Relaxed structures from a DFT study of the aqueous equilibrium [Zn(H2O)6]²⁺ + CO3²⁻ ⇌ [Zn(HCO3)(OH)(H2O)4] + H2O; ligand, in any protonation state: carbonate

They can include metastable forms and fragments. Learned potentials proposed many of the starting structures.

A dissolved species (1 C, 8 H, 7 O and 1 Zn atoms, singlet), relaxed in B3LYP-D4 in a continuum of water:
17
pbc="F F F"
Zn -0.094 0.018 -0.104
O -1.356 1.225 -1.256
C -2.418 0.643 -0.751
O -2.159 -0.298 0.124
O -3.59 0.964 -1.081
O 0.153 -1.433 -1.7
O 0.591 -1.516 1.204
O 1.838 0.738 -0.615
O 0.026 1.488 1.506
H 2.285 1.249 0.079
H 0.208 -1.02 -2.578
H -0.033 -1.707 1.924
H -0.853 1.705 1.856
H 0.947 -1.988 -1.629
H 1.436 -1.323 1.644
H 0.538 1.189 2.275
H 2.479 0.065 -0.899

A dissolved species (1 C, 6 H, 6 O and 1 Zn atoms, singlet), relaxed in B3LYP-D4 in a continuum of water:
14
pbc="F F F"
Zn 0.147 -0.038 0.033
O 1.778 -0.423 1.192
C 1.543 -1.72 1.168
O 0.483 -2.054 0.474
O 2.272 -2.551 1.759
O -1.741 0.176 0.841
O 0.012 -0.186 -2.02
O 0.464 2.029 -0.136
H -2.297 0.877 0.461
H -2.288 -0.627 0.841
H -0.357 -1.02 -2.356
H -0.468 0.523 -2.479
H -0.281 2.556 -0.471
H 0.733 2.458 0.693

A dissolved species (1 C, 8 H, 7 O and 1 Zn atoms, singlet), relaxed in B3LYP-D4 in a continuum of water:
17
pbc="F F F"
Zn -0.563 -0.426 -0.25
O 1.491 2.234 -0.39
C 1.963 1.163 0.038
O 1.36 0.05 0.168
O 3.265 1.185 0.41
O -0.978 1.565 -1.024
O -1.701 0.182 1.41
O -0.181 -2.229 0.985
O -1.25 -1.495 -1.686
H -0.085 1.988 -0.88
H 3.525 0.302 0.727
H -1.114 1.55 -1.985
H -2.068 -0.544 1.94
H -2.448 0.768 1.205
H -0.396 -3.047 0.508
H 0.757 -2.316 1.223
H -1.578 -0.929 -2.399

A dissolved species (1 C, 6 H, 6 O and 1 Zn atoms, singlet), relaxed in B3LYP-D4 in a continuum of water:
14
pbc="F F F"
Zn -0.824 -0.297 0.364
O 1.622 0.471 -2.894
C 1.066 0.603 -1.672
O 0.149 -0.233 -1.376
O 1.501 1.525 -0.956
O -2.684 -0.589 0.32
O 0.047 1.358 1.225
O 0.241 -1.76 1.385
H 1.209 -0.276 -3.362
H 0.673 1.623 0.487
H -3.031 -0.705 1.217
H -0.557 2.106 1.362
H -0.304 -2.4 1.873
H 0.891 -1.427 2.027

A dissolved species with 12 outer waters (1 C, 32 H, 19 O and 1 Zn atoms, singlet), relaxed in B3LYP-D4 in a continuum of water:
53
pbc="F F F"
Zn -0.208 0.356 0.261
O 1.261 3.433 -0.116
C 2.003 2.458 0.141
O 1.629 1.242 0.236
O 3.305 2.708 0.325
O -1.05 2.195 -0.629
O -1.627 0.655 1.729
O 0.65 -1.123 1.562
O -0.588 -0.798 -1.272
H -0.281 2.817 -0.578
H 3.805 1.865 0.517
H -1.256 2.019 -1.578
H -1.83 -0.148 2.26
H -2.477 1.01 1.361
H 0.787 -2.035 1.18
H 1.502 -0.873 2.008
H -0.825 -0.235 -2.027
O 1.299 -2.493 -1.844
H 0.544 -1.828 -1.7
H 1.168 -2.868 -2.727
O -1.562 -1.768 3.025
H -1.512 -1.855 3.989
H -0.638 -1.613 2.713
O 4.603 0.377 0.784
H 4.294 -0.14 -0.001
H 5.571 0.338 0.782
O -1.962 1.221 -3.01
H -2.178 1.713 -3.816
H -2.819 0.875 -2.665
O -1.945 -3.786 1.084
H -1.913 -3.166 1.844
H -2.305 -3.241 0.345
O 2.972 -0.527 2.823
H 2.866 0.201 3.455
H 3.615 -0.192 2.154
O -4.123 0.114 -1.673
H -4.996 -0.056 -2.056
H -3.747 -0.774 -1.437
O -3.637 1.898 0.4
H -2.84 2.311 0.007
H -3.925 1.263 -0.297
O -2.774 -2.173 -1.031
H -2.815 -2.764 -1.798
H -1.894 -1.666 -1.127
O 0.801 -3.627 0.602
H -0.17 -3.781 0.691
H 0.955 -3.403 -0.345
O 3.181 -0.509 -1.342
H 2.555 0.101 -0.898
H 2.633 -1.299 -1.555
O 2.351 5.961 -0.235
H 1.589 6.553 -0.328
H 1.959 5.056 -0.191

A dissolved species with 12 outer waters (1 C, 30 H, 18 O and 1 Zn atoms, singlet), relaxed in B3LYP-D4 in a continuum of water:
50
pbc="F F F"
Zn -0.614 0.169 -1.014
O 2.393 1.291 -3.553
C 1.794 1.096 -2.381
O 0.887 0.205 -2.329
O 2.165 1.802 -1.406
O -2.253 0.062 -2.017
O -0.201 1.869 0.019
O -0.36 -1.377 0.232
H 1.916 0.763 -4.271
H 0.727 2.059 -0.25
H -2.766 0.88 -1.936
H -0.208 1.73 1.016
H -1.234 -1.637 0.647
H 0.283 -1.208 0.972
O 4.911 2.574 1.399
H 4.503 3.178 2.037
H 4.733 2.977 0.512
O -0.267 1.379 2.612
H -1.15 0.971 2.769
H 0.355 0.616 2.632
O 4.351 3.4 -1.164
H 3.542 2.861 -1.351
H 4.078 4.321 -1.292
O -2.77 -1.952 1.167
H -3.27 -2.067 0.318
H -2.778 -2.799 1.671
O -2.621 -0.01 3.023
H -2.83 -0.64 2.287
H -3.469 0.312 3.362
O 1.415 -0.766 2.166
H 2.184 -0.343 1.687
H 1.791 -1.461 2.727
O 3.319 0.396 0.727
H 2.855 0.832 -0.02
H 3.885 1.113 1.098
O -2.345 -4.016 2.926
H -3.084 -4.347 3.457
H -1.89 -3.353 3.502
O 1.049 -0.036 -5.388
H 1.026 0.411 -6.248
H 0.102 -0.092 -5.093
O -1.564 -0.188 -4.598
H -1.82 -0.1 -3.633
H -1.995 -1.001 -4.901
O -3.801 -1.978 -1.327
H -3.25 -1.188 -1.616
H -4.723 -1.705 -1.445
O -1.12 -1.962 4.331
H -0.231 -1.825 3.969
H -1.65 -1.215 3.968

A dissolved species with 12 outer waters (1 C, 34 H, 20 O and 1 Zn atoms, singlet), relaxed in B3LYP-D4 in a continuum of water:
56
pbc="F F F"
Zn 0.634 -0.629 0.954
O -1.702 -3.107 0.38
C -1.866 -1.987 -0.175
O -1.017 -1.053 -0.227
O -3.047 -1.776 -0.782
O 0.117 1.436 0.352
O -0.766 -0.367 2.646
O 0.722 -2.736 1.531
O 2.264 0.005 1.927
O 1.852 -0.968 -0.86
H -3.102 -0.817 -1.079
H 0.732 2.105 0.708
H -0.046 1.606 -0.612
H -0.455 0.341 3.257
H -1.566 0.031 2.241
H 1.364 -3.193 0.948
H -0.167 -3.027 1.197
H 2.463 -0.517 2.716
H 1.44 -0.774 -1.74
H 2.679 -0.436 -0.78
O -2.51 1.415 1.273
H -2.628 2.065 2.003
H -1.588 1.558 0.959
O 2.291 -3.624 -0.594
H 3.203 -3.927 -0.709
H 2.282 -2.655 -0.801
O -0.09 1.893 4.113
H 0.651 2.233 3.545
H 0.253 1.873 5.019
O -0.171 -4.537 -1.518
H -0.724 -4.179 -0.793
H 0.746 -4.299 -1.256
O 1.8 2.515 2.299
H 2.605 3.027 2.463
H 2.083 1.541 2.211
O -1.001 -2.754 -3.427
H -1.885 -2.498 -3.12
H -0.686 -3.418 -2.758
O 0.59 -0.593 -3.23
H 1.128 -0.538 -4.034
H 0.005 -1.392 -3.34
O -0.467 3.845 -3.812
H -1.326 4.271 -3.957
H 0.082 4.538 -3.413
O -3.232 0.826 -1.368
H -3.172 1.133 -0.436
H -2.366 1.105 -1.752
O 4.071 0.323 0.057
H 4.146 1.277 -0.095
H 3.467 0.229 0.859
O -0.689 1.598 -2.209
H -0.6 2.392 -2.784
H -0.238 0.855 -2.678
O -2.522 3.047 3.518
H -2.409 3.998 3.367
H -1.631 2.722 3.795
